Relaxed structures: Pa-3 ZnSe2(100) on Pmn21 Cu2MgSiS4(110)

3 cells of ZnSe2(100) on 2 of Cu2MgSiS4(110), with [010] along [001]; the film is strained by +4.6% and −2.0% in the plane and −0.6% along its normal. The learned potential PET-MAD placed the film on the substrate, for up to three pairs of terminations. DFT then relaxed up to 6 Å on each side of the interface, with the rest of the substrate held and the rest of the film rigid, and the same atoms of each slab alone.

The interface (32 Cu, 16 Mg, 64 S, 96 Se, 16 Si and 48 Zn atoms), relaxed in r2SCAN+rVV10:
272
Lattice="6.1539 0 0 0 19.7105 0 0 0 57.6" pbc="T T F"
S 3.647 2.237 6.842
S 3.647 12.093 6.842
S 0.833 4.789 7.364
S 0.833 14.645 7.364
Mg 5.863 2.689 7.61
Mg 5.863 12.544 7.61
Cu 2.945 4.131 7.787
Cu 2.945 13.986 7.787
S 3.761 8.83 7.969
S 3.761 18.685 7.969
Si 3.096 0.908 8.423
Si 3.096 10.763 8.423
S 0.938 0.838 8.496
S 0.938 10.693 8.496
Cu 5.838 8.843 8.642
Cu 5.838 18.698 8.642
S 4.085 5.454 9.169
S 4.085 15.309 9.169
Si 0.078 5.375 9.257
Si 0.078 15.23 9.257
S 0.879 7.3 9.675
Cu 3.183 7.523 9.714
S 0.879 17.155 9.675
Cu 3.183 17.378 9.714
S 3.843 1.63 10.342
S 3.843 11.485 10.342
Cu 6.133 1.809 10.359
Cu 6.133 11.664 10.359
S 0.669 3.972 10.789
S 0.669 13.827 10.789
Mg 3.134 3.938 10.851
Mg 3.134 13.793 10.851
Mg 0.043 8.143 11.806
S 3.764 8.082 11.838
S 3.764 17.937 11.838
Mg 0.043 17.998 11.806
Cu 3.069 0.379 12.145
Cu 3.069 10.235 12.145
S 0.801 0.579 12.181
S 0.801 10.434 12.181
Cu 6.146 4.706 12.852
Cu 6.146 14.561 12.852
S 3.878 4.773 13.044
S 3.878 14.628 13.044
Si 3.124 6.746 13.379
Si 3.124 16.601 13.379
S 0.987 6.677 13.46
S 0.987 16.532 13.46
S 4.064 1.295 13.994
S 4.064 11.15 13.994
Si 0.047 1.226 14.075
Si 0.047 11.081 14.075
S 0.801 3.199 14.409
S 0.801 13.054 14.409
Cu 3.069 3.266 14.601
Cu 3.069 13.121 14.601
S 3.878 7.393 15.273
Cu 6.146 7.592 15.308
S 3.878 17.248 15.273
Cu 6.146 17.448 15.308
S 0.685 9.76 15.629
S 0.685 19.615 15.629
Mg 3.137 9.698 15.701
Mg 3.137 19.553 15.701
Mg 0.06 3.992 16.616
Mg 0.06 13.847 16.616
S 3.762 3.93 16.689
S 3.762 13.785 16.689
Cu 3.069 6.097 17.009
S 0.801 6.297 17.045
Cu 3.069 15.953 17.009
S 0.801 16.153 17.045
Cu 6.146 0.568 17.716
Cu 6.146 10.424 17.716
S 3.878 0.635 17.908
S 3.878 10.491 17.908
Si 3.124 2.608 18.243
Si 3.124 12.464 18.243
S 0.987 2.539 18.324
S 0.987 12.395 18.324
Si 0.047 6.944 18.939
S 4.064 7.013 18.857
Si 0.047 16.799 18.939
S 4.064 16.868 18.857
S 0.801 8.917 19.273
S 0.801 18.772 19.273
Cu 3.069 8.984 19.465
Cu 3.069 18.84 19.465
S 3.878 3.255 20.136
S 3.878 13.11 20.136
Cu 6.146 3.455 20.172
Cu 6.146 13.31 20.172
S 0.691 5.62 20.495
Mg 3.134 5.553 20.54
Mg 3.12 15.406 20.538
S 0.673 15.475 20.494
Mg 6.133 19.623 21.438
Mg 0.151 9.74 21.502
S 3.829 9.691 21.522
S 3.668 19.578 21.524
Cu 2.977 2.046 21.912
Cu 3.131 11.86 21.941
S 0.86 12.064 21.936
S 0.708 2.209 21.981
Cu 6.15 16.059 22.603
Cu 0.135 6.195 22.652
S 3.986 6.363 22.7
S 3.872 16.265 22.71
Si 3.02 18.203 23.032
Si 3.252 8.329 23.064
S 0.878 18.106 23.137
S 1.115 8.222 23.194
S 3.939 2.948 23.779
Cu 2.765 4.839 23.757
S 4.171 12.782 23.773
Cu 2.901 14.609 23.844
Si 6.095 2.911 23.885
Si 0.191 12.78 23.86
S 0.755 14.744 24.303
S 0.669 4.827 24.392
Cu 0.107 9.567 24.633
Cu 5.885 19.345 24.577
S 4.135 8.93 24.918
S 3.711 18.884 24.906
Mg 2.804 1.38 25.225
Mg 3.291 11.158 25.272
S 0.867 11.481 25.443
S 0.403 1.56 25.475
Se 2.644 7.927 27.261
Se 4.782 17.701 27.317
Se 4.441 4.838 27.422
Se 2.948 14.684 27.437
Se 3.186 1.543 27.81
Se 4.243 11.439 27.758
Zn 5.254 0.259 28.288
Zn 4.849 7.199 28.335
Zn 2.185 10.161 28.369
Zn 2.543 17.046 28.381
Zn 2.202 4.447 28.559
Se 5.775 9.808 28.637
Zn 5.188 14.238 28.561
Se 5.952 3.46 28.695
Se 1.451 13.289 28.711
Se 1.636 19.642 28.688
Se 1.3 6.752 28.888
Se 6.1 16.544 28.95
Se 2.823 3.294 30.67
Se 4.474 6.555 30.719
Se 2.821 9.763 30.742
Se 4.572 13.131 30.692
Se 2.932 16.392 30.749
Se 4.594 19.624 30.716
Zn 5.295 3.945 31.153
Zn 5.28 10.442 31.232
Zn 2.103 13.78 31.177
Zn 2.139 0.576 31.279
Zn 2.074 7.215 31.37
Zn 5.321 17.097 31.379
Se 5.954 1.393 31.958
Se 1.453 4.665 32.048
Se 5.863 7.972 32.021
Se 1.448 11.247 31.965
Se 1.542 17.819 32.037
Se 5.949 14.507 32.056
Se 2.841 1.361 33.77
Se 4.564 4.647 33.77
Se 2.841 7.932 33.77
Se 4.564 11.217 33.77
Se 2.841 14.502 33.77
Se 4.564 17.787 33.77
Zn 5.241 0.674 34.45
Zn 2.162 3.964 34.451
Zn 5.241 7.244 34.45
Zn 2.162 10.534 34.451
Zn 5.241 13.814 34.45
Zn 2.162 17.104 34.451
Se 5.921 3.27 35.136
Se 1.484 6.555 35.136
Se 5.921 9.84 35.136
Se 1.484 13.125 35.136
Se 5.921 16.41 35.136
Se 1.484 19.696 35.136
Se 2.846 3.276 36.889
Se 4.563 6.558 36.889
Se 2.846 9.846 36.889
Se 4.563 13.128 36.889
Se 2.846 16.416 36.889
Se 4.563 19.698 36.889
Zn 2.167 0.679 37.573
Zn 5.242 3.966 37.572
Zn 2.167 7.249 37.573
Zn 5.242 10.537 37.572
Zn 2.167 13.819 37.573
Zn 5.242 17.107 37.572
Se 5.921 1.364 38.256
Se 1.488 4.652 38.256
Se 5.921 7.934 38.256
Se 1.488 11.222 38.256
Se 5.921 14.504 38.256
Se 1.488 17.792 38.256
Se 2.841 1.361 40.013
Se 4.564 4.647 40.012
Se 2.841 7.932 40.013
Se 4.564 11.217 40.012
Se 2.841 14.502 40.013
Se 4.564 17.787 40.012
Zn 5.241 0.674 40.692
Zn 2.162 3.964 40.694
Zn 5.241 7.244 40.692
Zn 2.162 10.534 40.694
Zn 5.241 13.814 40.692
Zn 2.162 17.104 40.694
Se 5.921 3.27 41.378
Se 1.484 6.555 41.378
Se 5.921 9.84 41.378
Se 1.484 13.125 41.378
Se 5.921 16.41 41.378
Se 1.484 19.696 41.378
Se 2.846 3.276 43.132
Se 4.563 6.558 43.131
Se 2.846 9.846 43.132
Se 4.563 13.128 43.131
Se 2.846 16.416 43.132
Se 4.563 19.698 43.131
Zn 2.167 0.679 43.815
Zn 5.242 3.966 43.814
Zn 2.167 7.249 43.815
Zn 5.242 10.537 43.814
Zn 2.167 13.819 43.815
Zn 5.242 17.107 43.814
Se 5.921 1.364 44.498
Se 1.488 4.652 44.498
Se 5.921 7.934 44.498
Se 1.488 11.222 44.498
Se 5.921 14.504 44.498
Se 1.488 17.792 44.498
Se 2.841 1.386 46.233
Se 4.569 4.672 46.234
Se 2.841 7.956 46.233
Se 4.569 11.242 46.234
Se 2.841 14.526 46.233
Se 4.569 17.812 46.234
Zn 5.173 0.641 47.004
Zn 2.239 3.927 47.006
Zn 5.173 7.211 47.004
Zn 2.239 10.497 47.006
Zn 5.173 13.781 47.004
Zn 2.239 17.067 47.006
Se 5.947 3.239 47.515
Se 1.464 6.524 47.512
Se 5.947 9.809 47.515
Se 1.464 13.094 47.512
Se 5.947 16.38 47.515
Se 1.464 19.664 47.512
Se 4.537 0.087 49.508
Se 2.874 3.372 49.508
Se 4.537 6.658 49.508
Se 2.874 9.942 49.508
Se 4.537 13.228 49.508
Se 2.874 16.512 49.508
Zn 1.993 0.6 49.833
Zn 5.417 3.893 49.834
Zn 1.993 7.17 49.833
Zn 5.417 10.463 49.834
Zn 1.993 13.74 49.833
Zn 5.417 17.033 49.834
Se 5.983 1.507 50.769
Se 1.431 4.792 50.771
Se 5.983 8.077 50.769
Se 1.431 11.362 50.771
Se 5.983 14.647 50.769
Se 1.431 17.932 50.771

The strained slab of Pa-3 ZnSe2(100) alone (96 Se and 48 Zn atoms), relaxed in r2SCAN+rVV10:
144
Lattice="6.1539 0 0 0 19.7105 0 0 0 38.4" pbc="T T F"
Se 2.87 1.507 7.533
Se 4.537 4.794 7.534
Se 2.873 8.076 7.53
Se 4.539 11.365 7.535
Se 2.874 14.648 7.53
Se 4.538 17.933 7.535
Zn 5.036 0.615 8.495
Zn 2.375 3.895 8.493
Zn 5.038 7.187 8.494
Zn 2.378 10.461 8.492
Zn 5.04 13.761 8.495
Zn 2.376 17.032 8.493
Se 1.454 0.074 8.817
Se 5.953 3.361 8.816
Se 1.457 6.646 8.817
Se 5.955 9.931 8.817
Se 1.458 13.217 8.816
Se 5.954 16.5 8.818
Se 2.88 3.252 10.816
Se 4.532 6.538 10.814
Se 2.881 9.822 10.816
Se 4.532 13.108 10.814
Se 2.88 16.392 10.816
Se 4.53 19.677 10.815
Zn 2.09 0.643 11.318
Zn 5.322 3.926 11.318
Zn 2.091 7.213 11.319
Zn 5.323 10.495 11.318
Zn 2.091 13.783 11.317
Zn 5.321 17.065 11.321
Se 5.924 1.398 12.087
Se 1.486 4.684 12.087
Se 5.926 7.968 12.088
Se 1.487 11.254 12.086
Se 5.926 14.538 12.088
Se 1.486 17.824 12.087
Se 2.843 1.368 13.838
Se 4.566 4.653 13.838
Se 2.843 7.938 13.838
Se 4.566 11.223 13.838
Se 2.843 14.508 13.838
Se 4.566 17.794 13.838
Zn 5.242 0.681 14.518
Zn 2.163 3.97 14.52
Zn 5.242 7.251 14.518
Zn 2.163 10.54 14.52
Zn 5.242 13.821 14.518
Zn 2.163 17.111 14.52
Se 5.923 3.276 15.204
Se 1.485 6.562 15.204
Se 5.923 9.847 15.204
Se 1.485 13.132 15.204
Se 5.923 16.417 15.204
Se 1.485 19.702 15.204
Se 2.848 3.282 16.958
Se 4.564 6.565 16.957
Se 2.848 9.852 16.958
Se 4.564 13.135 16.957
Se 2.848 16.423 16.958
Se 4.564 19.705 16.957
Zn 2.169 0.686 17.641
Zn 5.244 3.973 17.64
Zn 2.169 7.256 17.641
Zn 5.244 10.543 17.64
Zn 2.169 13.826 17.641
Zn 5.244 17.113 17.64
Se 5.923 1.371 18.324
Se 1.489 4.658 18.324
Se 5.923 7.941 18.324
Se 1.489 11.229 18.324
Se 5.923 14.511 18.324
Se 1.489 17.799 18.324
Se 2.843 1.368 20.081
Se 4.566 4.653 20.08
Se 2.843 7.938 20.081
Se 4.566 11.223 20.08
Se 2.843 14.508 20.081
Se 4.566 17.794 20.08
Zn 5.242 0.681 20.76
Zn 2.163 3.97 20.762
Zn 5.242 7.251 20.76
Zn 2.163 10.54 20.762
Zn 5.242 13.821 20.76
Zn 2.163 17.111 20.762
Se 5.923 3.276 21.446
Se 1.485 6.562 21.446
Se 5.923 9.847 21.446
Se 1.485 13.132 21.446
Se 5.923 16.417 21.446
Se 1.485 19.702 21.446
Se 2.848 3.282 23.2
Se 4.564 6.565 23.2
Se 2.848 9.852 23.2
Se 4.564 13.135 23.2
Se 2.848 16.423 23.2
Se 4.564 19.705 23.2
Zn 2.169 0.686 23.883
Zn 5.244 3.973 23.882
Zn 2.169 7.256 23.883
Zn 5.244 10.543 23.882
Zn 2.169 13.826 23.883
Zn 5.244 17.113 23.882
Se 5.923 1.371 24.566
Se 1.489 4.658 24.566
Se 5.923 7.941 24.566
Se 1.489 11.229 24.566
Se 5.923 14.511 24.566
Se 1.489 17.799 24.566
Se 2.843 1.392 26.302
Se 4.57 4.678 26.302
Se 2.843 7.962 26.302
Se 4.57 11.248 26.302
Se 2.843 14.533 26.302
Se 4.57 17.819 26.302
Zn 5.175 0.647 27.072
Zn 2.241 3.934 27.074
Zn 5.175 7.218 27.072
Zn 2.241 10.504 27.074
Zn 5.175 13.788 27.072
Zn 2.241 17.074 27.074
Se 5.948 3.246 27.583
Se 1.465 6.53 27.58
Se 5.948 9.816 27.583
Se 1.465 13.1 27.58
Se 5.948 16.386 27.583
Se 1.465 19.67 27.58
Se 4.539 0.094 29.576
Se 2.876 3.378 29.576
Se 4.539 6.664 29.576
Se 2.876 9.948 29.576
Se 4.539 13.234 29.576
Se 2.876 16.518 29.576
Zn 1.995 0.607 29.901
Zn 5.419 3.9 29.902
Zn 1.995 7.177 29.901
Zn 5.419 10.47 29.902
Zn 1.995 13.747 29.901
Zn 5.419 17.04 29.902
Se 5.985 1.513 30.837
Se 1.433 4.798 30.839
Se 5.985 8.084 30.837
Se 1.433 11.368 30.839
Se 5.985 14.654 30.837
Se 1.433 17.939 30.839
